Relaxed structures from a DFT study of Si on Ga's site next to a vacancy of Ga in GaN (P63mc)

They can include metastable forms, forms that only their symmetry keeps from distorting, and reference structures, such as a clean host or a free molecule. Many lattices were held, and may come from another functional. Learned potentials proposed many of the starting structures, and made any amorphous part.

A supercell with the defect (76 Ga, 78 N and 1 Si atoms, charge -2), relaxed in r2SCAN:
155
Lattice="11.1438 -2.7574 5.1846 -1.592 -8.2721 10.3692 6.3679 -5.5148 -10.3692" pbc="T T T"
N 7.953 -6.429 -8.42
Ga 6.37 -7.361 -7.771
N 4.787 -4.595 -5.856
N 6.377 -7.357 -5.829
N 12.767 -7.355 -5.822
N 9.561 -7.344 -5.835
Ga 6.366 -9.191 -5.157
Ga 9.55 -9.185 -5.185
Ga 4.785 -6.434 -5.186
Ga 7.963 -6.426 -5.191
Ga 11.156 -6.434 -5.186
N 9.554 -9.181 -3.253
N 4.772 -6.43 -3.254
N 7.97 -6.432 -3.258
N 6.358 -9.194 -3.223
N 12.736 -9.194 -3.229
N 15.919 -9.202 -3.227
N 11.151 -6.433 -3.233
N 3.189 -3.673 -3.235
N 6.367 -3.686 -3.225
Ga 11.125 -10.101 -2.575
Ga 14.321 -10.117 -2.584
Ga 9.543 -7.355 -2.591
Ga 12.736 -7.355 -2.591
Ga 15.923 -7.353 -2.622
Ga 4.777 -4.61 -2.573
Ga 7.957 -4.614 -2.573
Ga 4.798 -10.121 -2.523
Ga 7.953 -10.094 -2.532
Ga 6.372 -7.358 -2.534
N 4.598 -10.374 -0.651
N 8.092 -10.174 -0.689
N 6.368 -7.189 -0.69
N 6.21 -12.797 -0.595
N 11.179 -10.099 -0.63
N 14.341 -10.114 -0.639
N 3.2 -7.384 -0.638
N 9.565 -7.344 -0.642
N 12.748 -7.349 -0.638
N 4.742 -4.561 -0.628
N 7.989 -4.57 -0.626
N 11.15 -4.588 -0.63
N 3.154 -1.806 -0.635
Ga 14.326 -11.954 0.011
Si 4.747 -11.932 -0.024
Ga 7.921 -11.871 -0.001
Ga 11.113 -11.94 -0.014
Ga 3.235 -9.231 -0.001
Ga 9.51 -9.201 -0.008
Ga 12.749 -9.193 0.007
Ga 4.815 -6.46 -0.009
Ga 7.928 -6.467 -0.01
Ga 11.139 -6.439 -0.001
Ga 14.339 -6.432 -0.006
Ga 3.17 -3.659 0.005
Ga 6.37 -3.697 -0.009
Ga 1.562 -0.896 0.002
N 4.761 -11.963 1.776
N 11.144 -11.952 1.948
N 9.559 -14.712 1.957
N 7.958 -11.956 1.951
N 14.34 -11.957 1.96
N 3.173 -9.195 1.952
N 9.567 -9.191 1.958
N 12.748 -9.194 1.961
N 1.595 -6.436 1.952
N 4.767 -6.423 1.955
N 7.969 -6.424 1.958
N 11.149 -6.434 1.956
N 3.174 -3.668 1.958
N 6.368 -3.677 1.953
N 9.558 -3.66 1.971
N 6.37 -9.19 2.126
Ga 4.81 -10.083 2.525
Ga 6.364 -12.851 2.555
Ga 9.547 -12.863 2.583
Ga 12.742 -12.858 2.602
Ga 7.931 -10.085 2.554
Ga 11.143 -10.108 2.587
Ga 14.346 -10.118 2.595
Ga 3.197 -7.357 2.588
Ga 6.366 -7.386 2.551
Ga 9.542 -7.361 2.584
Ga 12.742 -7.357 2.591
Ga 1.59 -4.601 2.597
Ga 4.773 -4.601 2.585
Ga 7.96 -4.602 2.584
Ga 11.142 -4.6 2.592
Ga 3.184 -1.832 2.589
Ga 6.375 -1.843 2.59
N 6.351 -12.86 4.51
N 9.546 -12.874 4.541
N 1.586 -10.106 4.548
N 4.746 -10.139 4.531
N 11.152 -10.111 4.548
N 3.182 -7.352 4.548
N 9.55 -7.353 4.548
N 12.738 -7.364 4.547
N 1.589 -4.595 4.546
N 4.775 -4.586 4.542
N 7.969 -4.582 4.547
N 11.144 -4.611 4.547
N 14.439 -15.616 4.607
N 12.714 -12.862 4.551
N 7.985 -10.125 4.559
N 6.363 -7.32 4.56
Ga 6.363 -9.192 5.103
Ga 12.761 -14.688 5.182
Ga 4.773 -11.948 5.193
Ga 7.954 -11.949 5.175
Ga 11.136 -11.95 5.183
Ga 3.19 -9.194 5.183
Ga 9.552 -9.197 5.184
Ga 12.76 -9.215 5.181
Ga 11.146 -6.453 5.182
Ga 1.589 -6.435 5.192
Ga 4.775 -6.429 5.191
Ga 7.952 -6.434 5.182
Ga 6.368 -3.68 5.19
Ga 9.563 -3.698 5.195
N 12.738 -14.706 7.133
N 7.953 -11.956 7.134
N 11.137 -11.951 7.139
N 3.183 -9.188 7.141
N 6.36 -9.193 7.104
N 9.554 -9.189 7.141
N 1.571 -6.441 7.136
N 4.759 -6.428 7.15
N 7.956 -6.435 7.141
N 11.144 -6.437 7.134
Ga 9.544 -12.867 7.78
Ga 12.737 -12.861 7.776
Ga 1.596 -10.107 7.778
Ga 4.78 -10.111 7.77
Ga 7.947 -10.108 7.756
Ga 11.146 -10.111 7.77
Ga 6.355 -7.361 7.767
Ga 9.549 -7.351 7.776
Ga -0.022 -7.33 7.775
Ga 3.16 -7.342 7.795
N 4.779 -10.116 9.732
N 7.962 -10.096 9.717
N 11.145 -10.11 9.722
N 3.151 -7.38 9.744
N 6.358 -7.354 9.73
N 9.554 -7.345 9.723
Ga 7.965 -11.932 10.374
Ga 11.145 -11.942 10.379
Ga 3.184 -9.196 10.371
Ga 6.368 -9.191 10.372
Ga 9.553 -9.182 10.353
N 11.141 -11.939 12.341
N 6.382 -9.195 12.34
N 9.552 -9.19 12.29
Ga 7.988 -10.093 12.973
